Relaxed structures: In0.625Al0.375As0.875P0.125/In0.375Al0.625As on InP(001)

Each layer is strained to the substrate's lattice, and an alloy is one quasirandom cell.

A superlattice of the two layers (Al24As46In24P2), relaxed in r2SCAN:
96
Lattice="8.3226 0 0 0 8.3226 0 0 0 34.9797" pbc="T T T"
In 0.024 4.229 0.792
In 4.14 4.231 0.782
In 0.024 8.255 0.807
In 4.14 8.25 0.757
As 6.229 4.28 2.325
As 6.218 8.206 2.333
As 2.098 4.183 2.406
As 2.108 8.304 2.416
Al 2.121 2.091 3.742
In 6.191 2.088 3.765
Al 2.117 6.235 3.77
Al 6.199 6.236 3.775
As 8.322 6.226 5.023
As 0.111 2.101 5.119
As 4.154 6.225 5.208
As 4.037 2.102 5.303
In 0.042 8.292 6.598
Al 4.125 8.296 6.592
In 0.033 4.198 6.665
Al 4.131 4.195 6.675
As 6.143 0.002 7.976
P 6.139 4.164 7.977
P 2.188 4.268 8.089
As 2.189 8.212 8.098
In 2.12 2.122 9.508
In 6.202 2.123 9.502
Al 2.12 6.189 9.5
In 6.203 6.203 9.511
As 0.113 6.221 10.92
As 8.322 2.092 11.031
As 4.045 6.231 11.001
As 4.162 2.08 11.114
In 0.045 4.19 12.583
In 4.122 4.191 12.614
In 0.045 8.285 12.552
In 4.12 8.283 12.62
As 6.245 4.265 14.107
As 6.262 8.214 14.114
As 2.061 0.009 14.248
As 2.083 4.148 14.24
Al 6.235 6.232 15.544
Al 2.088 2.087 15.613
In 6.232 2.085 15.566
Al 2.086 6.232 15.559
As 4.163 6.247 16.927
As 8.319 6.154 16.872
As 0.089 2.164 17.034
As 4.071 2.072 17.088
Al 0.013 4.217 18.377
Al 4.147 4.214 18.36
In 0.013 8.264 18.432
Al 4.146 8.265 18.382
As 2.087 4.29 19.738
As 6.235 4.269 19.707
As 6.117 8.218 19.841
As 2.205 8.205 19.873
In 2.121 2.124 21.235
In 6.2 2.121 21.231
Al 6.205 6.203 21.247
Al 2.115 6.205 21.283
As 8.314 6.234 22.568
As 8.321 2.077 22.728
As 4.169 6.121 22.689
As 4.162 2.185 22.85
Al 4.163 4.19 24.23
In 8.319 4.196 24.231
In 4.163 8.28 24.226
In 8.319 8.278 24.227
As 2.191 4.175 25.7
As 6.13 4.174 25.703
As 2.081 8.316 25.814
As 6.24 8.317 25.818
Al 2.115 2.117 27.1
Al 6.207 2.118 27.101
Al 2.115 6.212 27.094
Al 6.207 6.212 27.094
As 8.321 2.201 28.404
As 8.322 6.123 28.359
As 4.163 2.087 28.533
As 4.162 6.241 28.491
In 8.319 8.3 29.823
Al 4.163 4.19 29.883
Al 8.321 4.19 29.86
Al 4.163 8.299 29.878
As 2.073 4.252 31.222
As 6.25 4.257 31.234
As 2.165 8.24 31.295
As 6.157 8.234 31.307
In 2.086 2.102 32.744
In 6.237 2.102 32.749
Al 2.086 6.229 32.698
Al 6.237 6.229 32.726
As 0.016 6.246 34.071
As 4.146 6.223 34.063
As 0.003 2.078 34.305
As 4.16 2.093 34.303
